Relaxed structures from a DFT study of C2H5 adsorbed on Al/Sc-terminated Al3Sc(111)

They can include metastable forms and reference structures, such as a clean host or a free molecule. Learned potentials proposed many of the starting structures, and made any amorphous part.

A slab (Al48C2H5Sc16), relaxed in rev-vdW-DF2 with the first 32 atoms held:
71
Lattice="11.5808 0 0 -5.7904 10.0292 0 0 0 25" pbc="T T F"
Sc 0 0 6
Al 2.895 0 6
Sc 5.79 0 6
Al 8.686 0 6
Al -1.448 2.507 6
Al 1.448 2.507 6
Al 4.343 2.507 6
Al 7.238 2.507 6
Sc -2.895 5.015 6
Al 0 5.015 6
Sc 2.895 5.015 6
Al 5.79 5.015 6
Al -4.343 7.522 6
Al -1.448 7.522 6
Al 1.448 7.522 6
Al 4.343 7.522 6
Al 1.448 0.836 8.364
Al 4.343 0.836 8.364
Al 7.238 0.836 8.364
Al 10.133 0.836 8.364
Sc 0 3.343 8.364
Al 2.895 3.343 8.364
Sc 5.79 3.343 8.364
Al 8.686 3.343 8.364
Al -1.448 5.85 8.364
Al 1.448 5.85 8.364
Al 4.343 5.85 8.364
Al 7.238 5.85 8.364
Sc -2.895 8.358 8.364
Al 0 8.358 8.364
Sc 2.895 8.358 8.364
Al 5.79 8.358 8.364
Sc 2.893 1.68 10.713
Sc 8.668 1.691 10.688
Al -2.885 6.706 10.745
Sc 0.004 6.684 10.726
Al 2.877 6.705 10.734
Al -0.012 1.667 10.806
Al 5.779 1.715 10.763
Al 1.404 4.148 10.769
Al -1.42 4.162 10.762
Al 4.359 4.178 10.757
Al 7.198 4.169 10.77
Sc 5.78 6.702 10.755
Al -4.338 9.202 10.773
Al -1.493 9.17 10.773
Al 1.454 9.19 10.754
Al 4.303 9.181 10.834
Sc 2.891 5.015 13.036
Sc 5.77 0.003 13.05
Al 8.593 0.036 13.124
Sc -2.882 5 13.053
Al -4.192 7.501 13.089
Al -1.439 2.526 13.187
Al 1.435 2.525 13.233
Al 4.348 2.529 13.25
Al 0.001 4.976 13.247
Al 5.77 4.99 13.233
Al 1.491 7.538 13.221
Al -2.884 10.001 13.193
Al 7.208 2.525 13.255
Al -1.422 7.515 13.268
Al 4.312 7.516 13.308
Sc 5.757 9.961 13.26
C 4.992 8.337 15.168
H 10.814 0.508 15.395
H -4.912 9.774 15.364
H 5.599 7.483 15.516
H 3.987 8.233 15.614
C 5.609 9.631 15.69
H 5.653 9.674 16.788

A slab (Al48C2H5Sc16), relaxed in rev-vdW-DF2 with the first 32 atoms held:
71
Lattice="11.5808 0 0 -5.7904 10.0292 0 0 0 25" pbc="T T F"
Sc 0 0 6
Al 2.895 0 6
Sc 5.79 0 6
Al 8.686 0 6
Al -1.448 2.507 6
Al 1.448 2.507 6
Al 4.343 2.507 6
Al 7.238 2.507 6
Sc -2.895 5.015 6
Al 0 5.015 6
Sc 2.895 5.015 6
Al 5.79 5.015 6
Al -4.343 7.522 6
Al -1.448 7.522 6
Al 1.448 7.522 6
Al 4.343 7.522 6
Al 1.448 0.836 8.364
Al 4.343 0.836 8.364
Al 7.238 0.836 8.364
Al 10.133 0.836 8.364
Sc 0 3.343 8.364
Al 2.895 3.343 8.364
Sc 5.79 3.343 8.364
Al 8.686 3.343 8.364
Al -1.448 5.85 8.364
Al 1.448 5.85 8.364
Al 4.343 5.85 8.364
Al 7.238 5.85 8.364
Sc -2.895 8.358 8.364
Al 0 8.358 8.364
Sc 2.895 8.358 8.364
Al 5.79 8.358 8.364
Al 0.012 1.684 10.739
Sc 2.903 1.669 10.729
Al 5.773 1.688 10.739
Al 4.345 4.179 10.749
Sc -0.003 6.693 10.719
Sc 5.776 6.707 10.692
Sc 8.675 1.692 10.765
Al -1.437 4.186 10.755
Al 1.399 4.153 10.778
Al 7.185 4.16 10.813
Al -2.907 6.696 10.79
Al 2.883 6.73 10.766
Al -4.316 9.177 10.764
Al -1.486 9.164 10.769
Al 1.462 9.194 10.763
Al 4.301 9.184 10.773
Sc 2.875 5.016 13.049
Sc -0.008 10.024 13.046
Al -1.286 2.496 13.08
Sc 8.657 4.944 13.133
Al 5.71 5.058 13.125
Sc -5.775 10.01 13.055
Al 4.395 2.529 13.216
Al -0.011 4.986 13.238
Al -4.327 7.51 13.235
Al 1.455 7.54 13.244
Al -2.898 9.98 13.245
Al 2.875 10.004 13.241
Al 1.478 2.496 13.273
Al -1.47 7.513 13.262
Al 4.308 7.54 13.253
Al 7.214 2.487 13.352
C 7.975 3.401 15.126
H 8.62 4.315 15.211
H 8.658 2.596 15.458
H 6.162 4.37 15.907
H 6.257 2.632 16.248
C 6.854 3.553 16.167
H 7.27 3.771 17.165

A slab (Al48C2H5Sc16), relaxed in rev-vdW-DF2 with the first 32 atoms held:
71
Lattice="11.5808 0 0 -5.7904 10.0292 0 0 0 25" pbc="T T F"
Sc 0 0 6
Al 2.895 0 6
Sc 5.79 0 6
Al 8.686 0 6
Al -1.448 2.507 6
Al 1.448 2.507 6
Al 4.343 2.507 6
Al 7.238 2.507 6
Sc -2.895 5.015 6
Al 0 5.015 6
Sc 2.895 5.015 6
Al 5.79 5.015 6
Al -4.343 7.522 6
Al -1.448 7.522 6
Al 1.448 7.522 6
Al 4.343 7.522 6
Al 1.448 0.836 8.364
Al 4.343 0.836 8.364
Al 7.238 0.836 8.364
Al 10.133 0.836 8.364
Sc 0 3.343 8.364
Al 2.895 3.343 8.364
Sc 5.79 3.343 8.364
Al 8.686 3.343 8.364
Al -1.448 5.85 8.364
Al 1.448 5.85 8.364
Al 4.343 5.85 8.364
Al 7.238 5.85 8.364
Sc -2.895 8.358 8.364
Al 0 8.358 8.364
Sc 2.895 8.358 8.364
Al 5.79 8.358 8.364
Sc 2.88 1.691 10.693
Sc 8.682 1.678 10.72
Al -2.912 6.704 10.742
Al 2.908 6.7 10.737
Sc 5.798 6.684 10.731
Al -0.013 1.717 10.768
Al 5.779 1.678 10.79
Al 7.2 4.149 10.769
Al -1.435 4.178 10.761
Al 1.407 4.169 10.768
Al 4.37 4.162 10.762
Sc -0.01 6.706 10.765
Al -4.342 9.193 10.75
Al -1.501 9.174 10.814
Al 1.46 9.201 10.754
Al 4.295 9.168 10.78
Sc 2.908 4.996 13.049
Sc 8.676 5.008 13.046
Al 2.808 0.042 13.122
Sc 11.561 0 13.053
Al 1.607 7.523 13.074
Sc -0.027 9.96 13.136
Al -1.442 2.523 13.249
Al 4.356 2.5 13.226
Al -0.026 4.981 13.224
Al 5.786 4.965 13.241
Al -4.29 7.544 13.223
Al 2.883 10.004 13.249
Al 1.414 2.525 13.256
Al 7.215 2.498 13.264
Al 4.371 7.51 13.273
Al -1.464 7.496 13.36
C -0.838 8.502 15.142
H -0.465 9.557 15.229
H -1.857 8.589 15.562
H 1.067 7.601 15.783
H -0.358 6.598 16.112
C 0.008 7.635 16.086
H -0.026 8.025 17.117

A slab (Al48C2H5Sc16), relaxed in rev-vdW-DF2 with the first 32 atoms held:
71
Lattice="11.5808 0 0 -5.7904 10.0292 0 0 0 25" pbc="T T F"
Sc 0 0 6
Al 2.895 0 6
Sc 5.79 0 6
Al 8.686 0 6
Al -1.448 2.507 6
Al 1.448 2.507 6
Al 4.343 2.507 6
Al 7.238 2.507 6
Sc -2.895 5.015 6
Al 0 5.015 6
Sc 2.895 5.015 6
Al 5.79 5.015 6
Al -4.343 7.522 6
Al -1.448 7.522 6
Al 1.448 7.522 6
Al 4.343 7.522 6
Al 1.448 0.836 8.364
Al 4.343 0.836 8.364
Al 7.238 0.836 8.364
Al 10.133 0.836 8.364
Sc 0 3.343 8.364
Al 2.895 3.343 8.364
Sc 5.79 3.343 8.364
Al 8.686 3.343 8.364
Al -1.448 5.85 8.364
Al 1.448 5.85 8.364
Al 4.343 5.85 8.364
Al 7.238 5.85 8.364
Sc -2.895 8.358 8.364
Al 0 8.358 8.364
Sc 2.895 8.358 8.364
Al 5.79 8.358 8.364
Sc 2.893 1.679 10.718
Sc 8.696 1.694 10.695
Al -2.91 6.704 10.742
Al 2.905 6.701 10.736
Sc 5.775 6.682 10.727
Al 0.007 1.718 10.765
Al 5.796 1.683 10.794
Al -1.415 4.176 10.768
Al 1.424 4.179 10.765
Al 4.372 4.152 10.762
Al 7.199 4.161 10.769
Sc 0.007 6.709 10.765
Al -4.307 9.172 10.769
Al -1.47 9.198 10.763
Al 1.49 9.178 10.81
Al 4.328 9.194 10.752
Sc 0.015 0.004 13.044
Sc 2.9 5.008 13.045
Al 8.749 0.042 13.129
Sc 8.666 4.996 13.051
Al -1.608 7.505 13.091
Sc 0.027 9.959 13.139
Al -1.412 2.533 13.249
Al 0.007 4.994 13.242
Al 5.78 4.968 13.245
Al 4.295 7.536 13.219
Al -2.9 10.004 13.239
Al 1.442 2.513 13.253
Al 4.369 2.506 13.253
Al 7.224 2.49 13.252
Al 1.475 7.513 13.346
Al 7.211 7.524 13.255
C 0.716 8.407 15.13
H 0.052 9.308 15.217
H 0.047 7.59 15.464
H 2.512 9.411 15.906
H 2.455 7.671 16.24
C 1.838 8.579 16.166
H 1.423 8.784 17.166
